Relaxed structures: P3121 Te(10-10) on P63/mmc MoTe2(0001)

5 cells of Te(10-10) on 12 of MoTe2(0001), with [2-42-3] along [11-20]; the film is strained by +2.0% and −3.6% in the plane and +0.3% along its normal. The learned potential PET-MAD placed the film on the substrate, for up to three pairs of terminations. DFT then relaxed up to 6 Å on each side of the interface, with the rest of the substrate held and the rest of the film rigid, and the same atoms of each slab alone.

The interface (Mo48Te186), relaxed in r2SCAN+rVV10:
234
Lattice="-10.6375 0 0 3.5458 -12.2831 0 0 0 64" pbc="T T F"
Te -5.324 -11.259 7.123
Te -1.778 -11.259 7.123
Te 1.768 -11.259 7.123
Te -7.097 -8.189 7.123
Te -3.551 -8.189 7.123
Te -0.005 -8.189 7.123
Te -8.87 -5.118 7.123
Te -5.324 -5.118 7.123
Te -1.778 -5.118 7.123
Te -7.097 -2.047 7.123
Te -3.551 -2.047 7.123
Te -0.005 -2.047 7.123
Mo -7.099 -10.235 8.913
Mo -3.553 -10.235 8.913
Mo -0.007 -10.235 8.913
Mo -5.326 -7.164 8.913
Mo -1.78 -7.164 8.913
Mo 1.766 -7.164 8.913
Mo -7.099 -4.094 8.913
Mo -3.553 -4.094 8.913
Mo -0.007 -4.094 8.913
Mo -8.871 -1.023 8.913
Mo -5.326 -1.023 8.913
Mo -1.78 -1.023 8.913
Te -5.325 -11.26 10.707
Te -1.779 -11.26 10.707
Te 1.767 -11.26 10.707
Te -7.098 -8.189 10.707
Te -3.552 -8.189 10.707
Te -0.006 -8.189 10.707
Te -8.87 -5.118 10.707
Te -5.325 -5.118 10.707
Te -1.779 -5.118 10.707
Te -7.098 -2.047 10.707
Te -3.552 -2.047 10.707
Te -0.006 -2.047 10.707
Te -7.092 -10.236 14.184
Te -3.546 -10.236 14.184
Te 0 -10.236 14.184
Te -5.319 -7.165 14.184
Te -1.773 -7.165 14.184
Te 1.773 -7.165 14.184
Te -7.092 -4.094 14.184
Te -3.546 -4.094 14.184
Te 0 -4.094 14.184
Te -8.865 -1.024 14.184
Te -5.319 -1.024 14.184
Te -1.773 -1.024 14.184
Mo -5.319 -11.259 15.98
Mo -1.773 -11.259 15.98
Mo 1.773 -11.259 15.98
Mo -7.092 -8.189 15.98
Mo -3.546 -8.189 15.98
Mo 0 -8.189 15.98
Mo -8.865 -5.118 15.98
Mo -5.319 -5.118 15.98
Mo -1.773 -5.118 15.98
Mo -7.092 -2.047 15.98
Mo -3.546 -2.047 15.98
Mo 0 -2.047 15.98
Te -7.092 -10.236 17.775
Te -3.546 -10.236 17.775
Te 0 -10.236 17.775
Te -5.319 -7.165 17.775
Te -1.773 -7.165 17.775
Te 1.773 -7.165 17.775
Te -7.092 -4.094 17.775
Te -3.546 -4.094 17.775
Te 0 -4.094 17.775
Te -8.865 -1.024 17.775
Te -5.319 -1.024 17.775
Te -1.773 -1.024 17.775
Te -5.319 -11.259 21.304
Te -1.773 -11.259 21.304
Te 1.773 -11.259 21.304
Te -7.092 -8.189 21.304
Te -3.546 -8.189 21.304
Te 0 -8.189 21.304
Te -8.865 -5.118 21.304
Te -5.319 -5.118 21.304
Te -1.773 -5.118 21.304
Te -7.092 -2.047 21.304
Te -3.546 -2.047 21.304
Te 0 -2.047 21.304
Mo -7.092 -10.236 23.099
Mo -3.546 -10.236 23.099
Mo 0 -10.236 23.099
Mo -5.319 -7.165 23.099
Mo -1.773 -7.165 23.099
Mo 1.773 -7.165 23.099
Mo -7.092 -4.094 23.099
Mo -3.546 -4.094 23.099
Mo 0 -4.094 23.099
Mo -8.865 -1.024 23.099
Mo -5.319 -1.024 23.099
Mo -1.773 -1.024 23.099
Te -5.319 -11.259 24.895
Te -1.773 -11.259 24.895
Te 1.773 -11.259 24.895
Te -7.092 -8.189 24.895
Te -3.546 -8.189 24.895
Te 0 -8.189 24.895
Te -8.865 -5.118 24.895
Te -5.319 -5.118 24.895
Te -1.773 -5.118 24.895
Te -7.092 -2.047 24.895
Te -3.546 -2.047 24.895
Te 0 -2.047 24.895
Te -7.091 -10.239 28.378
Te -3.527 -10.228 28.372
Te 0.005 -10.233 28.395
Te -5.316 -7.164 28.377
Te -1.767 -7.162 28.387
Te 1.762 -7.165 28.377
Te -7.092 -4.096 28.364
Te -3.526 -4.087 28.376
Te 0.005 -4.09 28.392
Te -8.866 -1.021 28.371
Te -5.316 -1.024 28.387
Te -1.776 -1.015 28.381
Mo -5.293 -11.252 30.157
Mo -1.773 -11.256 30.181
Mo 1.777 -11.264 30.187
Mo -7.106 -8.186 30.163
Mo -3.539 -8.19 30.176
Mo 0 -8.183 30.187
Mo -8.847 -5.125 30.174
Mo -5.309 -5.098 30.153
Mo -1.77 -5.121 30.184
Mo -7.104 -2.059 30.164
Mo -3.536 -2.048 30.179
Mo -0.005 -2.028 30.174
Te -7.061 -10.236 31.94
Te -5.333 -7.145 31.923
Te 0.018 -4.082 31.948
Te -5.335 -1.04 31.949
Te -3.54 -10.229 31.98
Te 0.001 -10.235 31.98
Te -1.776 -7.165 31.985
Te 1.774 -7.167 31.984
Te -7.075 -4.099 31.964
Te -3.542 -4.096 31.975
Te -8.863 -1.007 31.954
Te -1.775 -1.02 31.99
Te -8.163 -2.331 35.319
Te 2.396 -9.689 35.36
Te -4.588 -7.284 35.406
Te -1.107 -4.754 35.394
Te -1.027 -12.063 35.461
Te -3.632 -11.416 36.339
Te -7.178 -6.53 36.272
Te -0.089 -1.601 36.27
Te -0.142 -8.951 36.358
Te -3.668 -4.044 36.354
Te -6.921 -11.22 37.322
Te -6.93 -3.867 37.33
Te 0.178 -6.285 37.368
Te -3.352 -1.394 37.414
Te -3.371 -8.77 37.451
Te 0.754 -10.719 39.234
Te -6.343 -8.268 39.231
Te -2.796 -5.81 39.229
Te 0.757 -3.345 39.234
Te -6.345 -0.9 39.227
Te -1.846 -10.042 40.233
Te 1.699 -7.585 40.233
Te -5.392 -5.129 40.233
Te -1.847 -2.672 40.233
Te -8.938 -0.215 40.233
Te -5.13 -9.86 41.258
Te -1.584 -7.404 41.258
Te -8.676 -4.947 41.258
Te -5.13 -2.49 41.258
Te -1.584 -0.034 41.258
Te -1.017 -11.919 43.108
Te 2.529 -9.463 43.108
Te -4.563 -7.006 43.108
Te -1.017 -4.55 43.108
Te -8.109 -2.093 43.108
Te -3.619 -11.27 44.113
Te -0.074 -8.814 44.113
Te -7.165 -6.357 44.113
Te -3.619 -3.9 44.113
Te -0.074 -1.444 44.113
Te -6.903 -11.089 45.137
Te -3.357 -8.632 45.137
Te 0.189 -6.175 45.137
Te -6.903 -3.719 45.137
Te -3.357 -1.262 45.137
Te 0.756 -10.691 46.987
Te -6.336 -8.235 46.987
Te -2.79 -5.778 46.987
Te 0.756 -3.321 46.987
Te -6.336 -0.865 46.987
Te -1.846 -10.042 47.992
Te 1.699 -7.585 47.992
Te -5.392 -5.129 47.992
Te -1.847 -2.672 47.992
Te -8.938 -0.215 47.992
Te -5.13 -9.86 49.017
Te -1.584 -7.404 49.017
Te -8.676 -4.947 49.017
Te -5.13 -2.49 49.017
Te -1.584 -0.034 49.017
Te -1.017 -11.919 50.866
Te 2.529 -9.463 50.866
Te -4.563 -7.006 50.866
Te -1.017 -4.55 50.866
Te -8.109 -2.093 50.866
Te -3.619 -11.27 51.871
Te -0.074 -8.814 51.871
Te -7.165 -6.357 51.871
Te -3.619 -3.9 51.871
Te -0.074 -1.444 51.871
Te -6.917 -11.059 52.882
Te -3.371 -8.602 52.882
Te 0.175 -6.145 52.882
Te -6.917 -3.689 52.882
Te -3.371 -1.232 52.882
Te 0.737 -10.52 54.825
Te -6.355 -8.063 54.825
Te -2.809 -5.606 54.825
Te 0.737 -3.15 54.825
Te -6.355 -0.693 54.825
Te -1.837 -9.843 55.919
Te 1.709 -7.387 55.919
Te -5.383 -4.93 55.919
Te -1.837 -2.473 55.919
Te -8.928 -0.017 55.919
Te 1.927 -12.12 56.826
Te -5.165 -9.663 56.826
Te -1.619 -7.207 56.826
Te -8.711 -4.75 56.826
Te -5.165 -2.293 56.826

The strained slab of P3121 Te(10-10) alone (Te90), relaxed in r2SCAN+rVV10:
90
Lattice="-10.6375 0 0 3.5458 -12.2831 0 0 0 34.56" pbc="T T F"
Te -1.063 -12.115 6.565
Te 2.481 -9.659 6.565
Te -4.611 -7.202 6.566
Te -1.065 -4.745 6.566
Te -8.156 -2.288 6.565
Te -3.625 -11.415 7.508
Te -0.082 -8.958 7.507
Te -7.174 -6.501 7.507
Te -3.628 -4.044 7.507
Te -0.082 -1.588 7.506
Te -6.912 -11.201 8.549
Te 0.178 -6.288 8.55
Te -6.913 -3.831 8.549
Te -3.367 -1.375 8.55
Te -3.367 -8.745 8.55
Te 0.756 -10.682 10.452
Te -6.336 -8.226 10.452
Te -2.79 -5.769 10.452
Te 0.756 -3.312 10.452
Te -6.336 -0.856 10.452
Te -1.833 -9.983 11.46
Te 1.712 -7.527 11.46
Te -5.379 -5.07 11.46
Te -1.833 -2.613 11.46
Te -8.925 -0.157 11.46
Te 1.975 -12.258 12.485
Te -5.117 -9.802 12.485
Te -1.571 -7.345 12.485
Te -8.663 -4.888 12.485
Te -5.117 -2.432 12.485
Te -1.004 -11.861 14.334
Te 2.542 -9.404 14.334
Te -4.55 -6.948 14.334
Te -1.004 -4.491 14.334
Te -8.096 -2.034 14.334
Te -3.606 -11.212 15.339
Te -0.06 -8.755 15.339
Te -7.152 -6.298 15.339
Te -3.606 -3.842 15.339
Te -0.06 -1.385 15.339
Te -6.89 -11.03 16.364
Te -3.344 -8.573 16.364
Te 0.202 -6.117 16.364
Te -6.89 -3.66 16.364
Te -3.344 -1.204 16.364
Te 0.769 -10.633 18.214
Te -6.323 -8.176 18.214
Te -2.777 -5.719 18.214
Te 0.769 -3.263 18.214
Te -6.323 -0.806 18.214
Te -1.833 -9.983 19.218
Te 1.712 -7.527 19.218
Te -5.379 -5.07 19.218
Te -1.833 -2.613 19.218
Te -8.925 -0.157 19.218
Te 1.975 -12.258 20.243
Te -5.117 -9.802 20.243
Te -1.571 -7.345 20.243
Te -8.663 -4.888 20.243
Te -5.117 -2.432 20.243
Te -1.004 -11.861 22.093
Te 2.542 -9.404 22.093
Te -4.55 -6.948 22.093
Te -1.004 -4.491 22.093
Te -8.096 -2.034 22.093
Te -3.606 -11.212 23.098
Te -0.06 -8.755 23.098
Te -7.152 -6.298 23.098
Te -3.606 -3.842 23.098
Te -0.06 -1.385 23.098
Te -6.904 -11 24.109
Te -3.358 -8.543 24.109
Te 0.188 -6.087 24.109
Te -6.904 -3.63 24.109
Te -3.358 -1.173 24.109
Te 0.75 -10.461 26.052
Te -6.342 -8.005 26.052
Te -2.796 -5.548 26.052
Te 0.75 -3.091 26.052
Te -6.342 -0.635 26.052
Te -5.369 -12.241 27.146
Te -1.823 -9.785 27.146
Te 1.722 -7.328 27.146
Te -5.369 -4.871 27.146
Te -1.824 -2.415 27.146
Te 1.94 -12.061 28.052
Te -5.152 -9.604 28.052
Te -1.606 -7.148 28.052
Te -8.698 -4.691 28.052
Te -5.152 -2.235 28.052
